Relaxed structures: CuSnAsTe

In CuSnAsTe, every As atom was replaced by P, Sb or Bi. Each began in the structure of CuSnAsTe, and the atoms and the lattice relaxed within its symmetry.

CuSnAsTe (R3m), relaxed in MS-PBEl (VASP):
{"group": "R3m", "cell": {"a": 4.261, "c": 20.738}, "sites": [["As", "3a", 0, 0, 0.8805], ["Cu", "3a", 0, 0, 0.9954], ["Sn", "3a", 0, 0, 0.4927], ["Te", "3a", 0, 0, 0.3572]]}

CuSnAsTe (R3m), relaxed in HSE12s (our DFT code):
{"group": "R3m", "cell": {"a": 4.265, "c": 20.797}, "sites": [["As", "3a", 0, 0, 0.8781], ["Cu", "3a", 0, 0, 0.9952], ["Sn", "3a", 0, 0, 0.492], ["Te", "3a", 0, 0, 0.3606]]}

CuSnPTe (R3m), relaxed in PBEsol (our DFT code):
{"group": "R3m", "cell": {"a": 4.149, "c": 20.364}, "sites": [["Cu", "3a", 0, 0, 0.0107], ["P", "3a", 0, 0, 0.1194], ["Sn", "3a", 0, 0, 0.5035], ["Te", "3a", 0, 0, 0.6405]]}

CuSnPTe (R3m), relaxed in MS-PBEl (VASP):
{"group": "R3m", "cell": {"a": 4.173, "c": 20.533}, "sites": [["Cu", "3a", 0, 0, 0.9899], ["P", "3a", 0, 0, 0.8802], ["Sn", "3a", 0, 0, 0.4961], ["Te", "3a", 0, 0, 0.3598]]}

CuSnPTe (R3m), relaxed in HSE12s (our DFT code):
{"group": "R3m", "cell": {"a": 4.173, "c": 20.495}, "sites": [["Cu", "3a", 0, 0, 0.0107], ["P", "3a", 0, 0, 0.1219], ["Sn", "3a", 0, 0, 0.5043], ["Te", "3a", 0, 0, 0.6372]]}

CuSnPTe (R3m), relaxed in HSE06 (our DFT code):
{"group": "R3m", "cell": {"a": 4.174, "c": 20.469}, "sites": [["Cu", "3a", 0, 0, 0.9892], ["P", "3a", 0, 0, 0.8787], ["Sn", "3a", 0, 0, 0.4958], ["Te", "3a", 0, 0, 0.3621]]}

CuSnSbTe (R3m), relaxed in PBEsol (our DFT code):
{"group": "R3m", "cell": {"a": 4.351, "c": 21.466}, "sites": [["Cu", "3a", 0, 0, 0.0009], ["Sb", "3a", 0, 0, 0.8814], ["Sn", "3a", 0, 0, 0.4869], ["Te", "3a", 0, 0, 0.3566]]}

CuSnSbTe (R3m), relaxed in MS-PBEl (VASP):
{"group": "R3m", "cell": {"a": 4.382, "c": 21.58}, "sites": [["Cu", "3a", 0, 0, 0.9994], ["Sb", "3a", 0, 0, 0.1185], ["Sn", "3a", 0, 0, 0.5129], ["Te", "3a", 0, 0, 0.6433]]}

CuSnSbTe (R3m), relaxed in HSE12s (our DFT code):
{"group": "R3m", "cell": {"a": 4.416, "c": 21.572}, "sites": [["Cu", "3a", 0, 0, 0.0014], ["Sb", "3a", 0, 0, 0.8784], ["Sn", "3a", 0, 0, 0.4866], ["Te", "3a", 0, 0, 0.3595]]}

CuSnSbTe (R3m), relaxed in HSE06 (our DFT code):
{"group": "R3m", "cell": {"a": 4.409, "c": 21.558}, "sites": [["Cu", "3a", 0, 0, 0.0012], ["Sb", "3a", 0, 0, 0.879], ["Sn", "3a", 0, 0, 0.4867], ["Te", "3a", 0, 0, 0.359]]}

CuSnBiTe (R3m), relaxed in PBEsol (our DFT code):
{"group": "R3m", "cell": {"a": 4.41, "c": 21.759}, "sites": [["Bi", "3a", 0, 0, 0.119], ["Cu", "3a", 0, 0, 0.9937], ["Sn", "3a", 0, 0, 0.5161], ["Te", "3a", 0, 0, 0.6453]]}

CuSnBiTe (R3m), relaxed in MS-PBEl (VASP):
{"group": "R3m", "cell": {"a": 4.438, "c": 21.931}, "sites": [["Bi", "3a", 0, 0, 0.1191], ["Cu", "3a", 0, 0, 0.9945], ["Sn", "3a", 0, 0, 0.5158], ["Te", "3a", 0, 0, 0.6447]]}

CuSnBiTe (R3m), relaxed in HSE12s (our DFT code):
{"group": "R3m", "cell": {"a": 4.485, "c": 21.933}, "sites": [["Bi", "3a", 0, 0, 0.1226], ["Cu", "3a", 0, 0, 0.9922], ["Sn", "3a", 0, 0, 0.5167], ["Te", "3a", 0, 0, 0.6427]]}

CuSnBiTe (R3m), relaxed in HSE06 (our DFT code):
{"group": "R3m", "cell": {"a": 4.476, "c": 21.917}, "sites": [["Bi", "3a", 0, 0, 0.122], ["Cu", "3a", 0, 0, 0.9924], ["Sn", "3a", 0, 0, 0.5166], ["Te", "3a", 0, 0, 0.6432]]}

CuSnBiTe (R3m), relaxed in LDA (SIESTA):
{"group": "R3m", "cell": {"a": 4.391, "c": 21.573}, "sites": [["Bi", "3a", 0, 0, 0.8816], ["Cu", "3a", 0, 0, 0.0066], ["Sn", "3a", 0, 0, 0.4839], ["Te", "3a", 0, 0, 0.3538]]}

CuSnPTe (R3m), held on the lattice of CuSnAsTe, relaxed in r2SCAN (our DFT code):
{"group": "R3m", "cell": {"a": 4.257, "c": 20.781}, "sites": [["Cu", "3a", 0, 0, 0.9882], ["P", "3a", 0, 0, 0.88], ["Sn", "3a", 0, 0, 0.4969], ["Te", "3a", 0, 0, 0.3608]]}

CuSnPTe (R3m), held on the lattice of CuSnAsTe, relaxed in PBEsol (our DFT code):
{"group": "R3m", "cell": {"a": 4.235, "c": 20.605}, "sites": [["Cu", "3a", 0, 0, 0.9892], ["P", "3a", 0, 0, 0.8806], ["Sn", "3a", 0, 0, 0.4969], ["Te", "3a", 0, 0, 0.3592]]}

CuSnPTe (R3m), held on the lattice of CuSnAsTe, relaxed in MS-PBEl (VASP):
{"group": "R3m", "cell": {"a": 4.261, "c": 20.741}, "sites": [["Cu", "3a", 0, 0, 0.9897], ["P", "3a", 0, 0, 0.88], ["Sn", "3a", 0, 0, 0.4966], ["Te", "3a", 0, 0, 0.3596]]}

CuSnPTe (R3m), held on the lattice of CuSnAsTe, relaxed in HSE12s (our DFT code):
{"group": "R3m", "cell": {"a": 4.265, "c": 20.796}, "sites": [["Cu", "3a", 0, 0, 0.9892], ["P", "3a", 0, 0, 0.8778], ["Sn", "3a", 0, 0, 0.4958], ["Te", "3a", 0, 0, 0.3631]]}

CuSnPTe (R3m), held on the lattice of CuSnAsTe, relaxed in HSE06 (our DFT code):
{"group": "R3m", "cell": {"a": 4.264, "c": 20.767}, "sites": [["Cu", "3a", 0, 0, 0.989], ["P", "3a", 0, 0, 0.8785], ["Sn", "3a", 0, 0, 0.496], ["Te", "3a", 0, 0, 0.3623]]}
